Relaxed structures: Fm-3m Ca(100) on Pnma ZrPtGe(100)

2 cells of Ca(100) on 1 of ZrPtGe(100), with [011] along [010]; the film is strained by +1.3% and −2.2% in the plane and +0.5% along its normal. The learned potential PET-MAD placed the film on the substrate, for up to three pairs of terminations. DFT then relaxed up to 6 Å on each side of the interface, with the rest of the substrate held and the rest of the film rigid, and the same atoms of each slab alone.

The interface (10 Ca, 8 Ge, 8 Pt and 8 Zr atoms), relaxed in r2SCAN+rVV10:
34
Lattice="3.9774 0 0 0 7.6849 0 0 0 38.4" pbc="T T F"
Zr 2.978 6.164 6.713
Zr 0.99 1.396 6.954
Pt 0.993 4.449 7.609
Ge 2.981 2.982 7.97
Ge 0.989 6.823 8.483
Pt 2.979 0.582 9.023
Zr 2.983 5.241 9.796
Zr 0.99 2.471 10.079
Pt 0.997 7.189 11.017
Ge 2.983 0.932 11.604
Ge 0.994 4.774 11.666
Pt 2.983 3.349 12.341
Zr 2.983 6.282 13.123
Zr 0.994 1.403 13.486
Pt 0.992 4.338 14.286
Ge 2.98 2.92 14.935
Ge 0.992 6.757 15.02
Pt 2.981 0.485 15.644
Zr 2.979 5.264 16.463
Zr 0.987 2.367 16.825
Pt 0.984 7.188 17.652
Ge 2.97 0.856 18.338
Ge 0.992 4.765 18.37
Pt 2.975 3.317 18.675
Ca 3.002 6.136 20.084
Ca 0.959 2.05 20.413
Ca 2.777 4.092 23.429
Ca 2.775 0.27 23.493
Ca 0.787 2.188 26.308
Ca 0.787 6.03 26.308
Ca 2.773 0.263 29.084
Ca 2.773 4.105 29.084
Ca 0.785 2.179 31.786
Ca 0.785 6.021 31.786

The slab of Pnma ZrPtGe(100) alone (8 Ge, 8 Pt and 8 Zr atoms), relaxed in r2SCAN+rVV10:
24
Lattice="3.9774 0 0 0 7.6849 0 0 0 25.6" pbc="T T F"
Zr 2.978 6.164 6.829
Zr 0.99 1.396 7.07
Pt 0.993 4.449 7.725
Ge 2.981 2.982 8.087
Ge 0.989 6.823 8.599
Pt 2.979 0.582 9.139
Zr 2.983 5.241 9.912
Zr 0.99 2.471 10.195
Pt 0.997 7.189 11.133
Ge 2.983 0.932 11.721
Ge 0.994 4.774 11.783
Pt 2.983 3.349 12.457
Zr 2.983 6.282 13.239
Zr 0.994 1.403 13.602
Pt 0.995 4.347 14.394
Ge 2.983 2.93 15.069
Ge 0.995 6.754 15.117
Pt 2.983 0.511 15.74
Zr 2.983 5.244 16.648
Zr 0.995 2.433 16.997
Pt 0.995 7.187 17.622
Ge 2.983 0.793 18.374
Ge 0.995 4.872 18.672
Pt 2.983 3.311 18.77

The strained slab of Fm-3m Ca(100) alone (10 Ca atoms), relaxed in r2SCAN+rVV10:
10
Lattice="3.9774 0 0 0 7.6849 0 0 0 24" pbc="T T F"
Ca 0.685 2.173 6.523
Ca 0.685 6.016 6.523
Ca 2.673 0.257 9.224
Ca 2.673 4.099 9.224
Ca 0.687 2.182 11.999
Ca 0.687 6.024 11.999
Ca 2.673 0.257 14.776
Ca 2.673 4.099 14.776
Ca 0.685 2.173 17.477
Ca 0.685 6.016 17.477

The interface (10 Ca, 8 Ge, 8 Pt and 8 Zr atoms), relaxed in r2SCAN+rVV10:
34
Lattice="3.9774 0 0 0 7.6849 0 0 0 38.4" pbc="T T F"
Zr 0.994 1.4 6.8
Ge 2.982 2.871 7.655
Pt 0.993 4.299 7.83
Ge 0.993 6.72 7.879
Pt 2.984 0.449 8.803
Zr 2.982 5.329 9.497
Zr 0.994 2.375 9.87
Pt 0.996 7.194 10.684
Ge 2.984 0.923 11.358
Ge 0.993 4.757 11.425
Pt 2.983 3.349 12.078
Zr 2.983 6.282 12.86
Zr 0.994 1.403 13.223
Pt 0.994 4.336 14.006
Ge 2.983 2.911 14.689
Ge 0.995 6.765 14.743
Pt 2.983 0.492 15.402
Zr 2.983 5.245 16.172
Zr 0.995 2.387 16.576
Pt 0.995 7.22 17.335
Ge 2.983 0.995 18.098
Ge 0.995 4.738 18.084
Pt 2.983 3.399 18.852
Zr 2.983 6.231 19.301
Ca 0.995 1.184 20.279
Ca 0.995 4.372 21.064
Ca 2.984 6.748 23.151
Ca 2.984 2.74 23.605
Ca 0.996 0.885 26.193
Ca 0.996 4.728 26.193
Ca 2.982 2.802 28.969
Ca 2.982 6.645 28.969
Ca 0.994 0.876 31.671
Ca 0.994 4.719 31.671

The interface (10 Ca, 8 Ge, 8 Pt and 8 Zr atoms), relaxed in r2SCAN+rVV10:
34
Lattice="3.9774 0 0 0 7.6849 0 0 0 40.32" pbc="T T F"
Ge 2.986 2.734 7.406
Pt 0.993 4.283 7.53
Ge 0.994 6.88 7.707
Pt 2.982 0.495 8.614
Zr 2.986 5.322 9.174
Zr 0.994 2.364 9.515
Pt 0.997 7.16 10.418
Ge 2.984 0.924 11.087
Ge 0.994 4.738 11.14
Pt 2.984 3.332 11.786
Zr 2.983 6.282 12.577
Zr 0.994 1.403 12.94
Pt 0.994 4.336 13.723
Ge 2.984 2.922 14.379
Ge 0.995 6.742 14.465
Pt 2.985 0.492 15.096
Zr 2.984 5.227 15.956
Zr 0.997 2.427 16.268
Pt 0.998 7.163 17.023
Ge 2.99 0.941 17.657
Ge 0.995 4.718 17.928
Pt 2.985 3.348 18.777
Zr 2.981 6.258 19.092
Zr 1.009 1.483 19.429
Ca 0.969 4.309 21.149
Ca 3.049 0.439 22.006
Ca 1.125 2.382 24.639
Ca 1.123 6.181 24.653
Ca 3.118 0.444 27.417
Ca 3.118 4.286 27.417
Ca 1.127 2.361 30.193
Ca 1.127 6.203 30.193
Ca 3.117 0.435 32.895
Ca 3.117 4.277 32.895
